Relaxed surfaces of ZrHf3O (C2/m)

Miller indices refer to the conventional cell with roughly a = 11.2 Å, b = 6.4 Å, c = 5.1 Å, beta = 90.1°. A slab's termination, or an adsorbate's site, needn't be the most stable one. Unless it was free, the lattice is the bulk crystal's, which may come from another functional.

A (001) slab (24 Hf, 8 O and 8 Zr atoms), relaxed in RPBE:
40
Lattice="6.5536 0 0 -0.091 11.2981 0 0 0 25.3281" pbc="T T F"
O 4.831 8.487 7.818
Zr 4.89 4.631 8.848
Hf 3.293 7.502 8.781
Hf 6.471 7.57 8.825
Hf 4.903 10.315 8.76
Hf 6.534 1.919 8.854
Hf 1.551 4.674 8.877
Zr 1.57 10.42 8.886
Hf 3.215 1.885 8.963
O 6.528 0.018 10.123
O 3.205 5.66 10.098
Zr 4.856 0.963 11.339
Hf 6.496 3.786 11.334
Zr 1.556 6.614 11.335
Hf 4.816 6.625 11.307
Hf 3.188 9.418 11.256
Hf 6.414 9.443 11.322
Hf 1.547 0.988 11.388
Hf 3.175 3.819 11.378
O 4.824 8.478 12.632
O 1.588 2.849 12.696
Hf 3.237 7.508 13.95
Hf 4.865 10.339 13.94
Hf -0.002 1.884 14.006
Hf 1.596 4.702 14.021
Zr 4.856 4.713 13.993
Hf 6.47 7.541 13.994
Zr 1.557 10.364 13.989
Hf 3.224 1.909 14.072
O 6.529 0.01 15.205
O 3.207 5.666 15.23
Zr 4.842 0.907 16.442
Hf 3.197 9.442 16.365
Hf 3.119 3.825 16.547
Hf 6.495 3.757 16.503
Zr 1.522 6.696 16.48
Hf 4.861 6.653 16.451
Hf 6.431 9.408 16.474
Hf 1.509 1.012 16.568
O 1.581 2.84 17.51

A (001) slab with N added as an adsorbate (24 Hf, 1 N, 8 O and 8 Zr atoms), relaxed in RPBE with the first 29 atoms held:
41
Lattice="6.5536 0 0 -0.091 11.2981 0 0 0 25.3281" pbc="T T F"
O 4.831 8.487 6.568
Hf 3.293 7.502 7.531
Hf 4.903 10.315 7.51
Hf 6.534 1.919 7.604
Zr 4.89 4.631 7.598
Hf 1.551 4.674 7.627
Hf 6.471 7.57 7.575
Zr 1.57 10.42 7.636
Hf 3.215 1.885 7.713
O 3.205 5.66 8.848
O 6.528 0.018 8.873
Hf 3.188 9.418 10.006
Hf 1.547 0.988 10.138
Zr 4.856 0.963 10.089
Hf 3.175 3.819 10.128
Hf 6.496 3.786 10.084
Zr 1.556 6.614 10.085
Hf 4.816 6.625 10.057
Hf 6.414 9.443 10.072
O 1.588 2.849 11.446
O 4.824 8.478 11.382
Zr 4.856 4.713 12.743
Hf 3.237 7.508 12.7
Hf 6.47 7.541 12.744
Hf 4.865 10.339 12.69
Zr 1.557 10.364 12.739
Hf -0.002 1.884 12.756
Hf 3.224 1.909 12.822
Hf 1.596 4.702 12.771
O 6.531 0.026 13.933
O 3.204 5.652 13.961
Hf 3.184 9.506 15.079
Zr 4.845 0.921 15.184
Hf 6.479 3.704 15.228
Hf 1.51 1.006 15.333
Zr 1.621 6.621 15.303
Hf 4.766 6.581 15.304
Hf 6.414 9.532 15.293
Hf 3.117 3.819 15.356
N 6.444 7.582 15.88
O 1.575 2.824 16.287

A (001) slab with N added as an adsorbate (24 Hf, 1 N, 8 O and 8 Zr atoms), relaxed in RPBE with the first 29 atoms held:
41
Lattice="6.5536 0 0 -0.091 11.2981 0 0 0 25.3281" pbc="T T F"
O 4.831 8.487 6.568
Hf 3.293 7.502 7.531
Hf 4.903 10.315 7.51
Hf 6.534 1.919 7.604
Zr 4.89 4.631 7.598
Hf 1.551 4.674 7.627
Hf 6.471 7.57 7.575
Zr 1.57 10.42 7.636
Hf 3.215 1.885 7.713
O 3.205 5.66 8.848
O 6.528 0.018 8.873
Hf 3.188 9.418 10.006
Hf 1.547 0.988 10.138
Zr 4.856 0.963 10.089
Hf 3.175 3.819 10.128
Hf 6.496 3.786 10.084
Zr 1.556 6.614 10.085
Hf 4.816 6.625 10.057
Hf 6.414 9.443 10.072
O 1.588 2.849 11.446
O 4.824 8.478 11.382
Zr 4.856 4.713 12.743
Hf 3.237 7.508 12.7
Hf 6.47 7.541 12.744
Hf 4.865 10.339 12.69
Zr 1.557 10.364 12.739
Hf -0.002 1.884 12.756
Hf 3.224 1.909 12.822
Hf 1.596 4.702 12.771
O 6.543 0.005 13.95
O 3.202 5.665 13.959
Zr 4.851 0.956 15.158
Zr 1.527 6.651 15.161
Hf 1.513 1.023 15.317
Hf 3.119 3.831 15.318
Hf 6.5 3.767 15.275
Hf 4.747 6.676 15.326
Hf 3.203 9.419 15.286
Hf 6.343 9.47 15.328
N 4.805 8.498 16.227
O 1.579 2.844 16.274
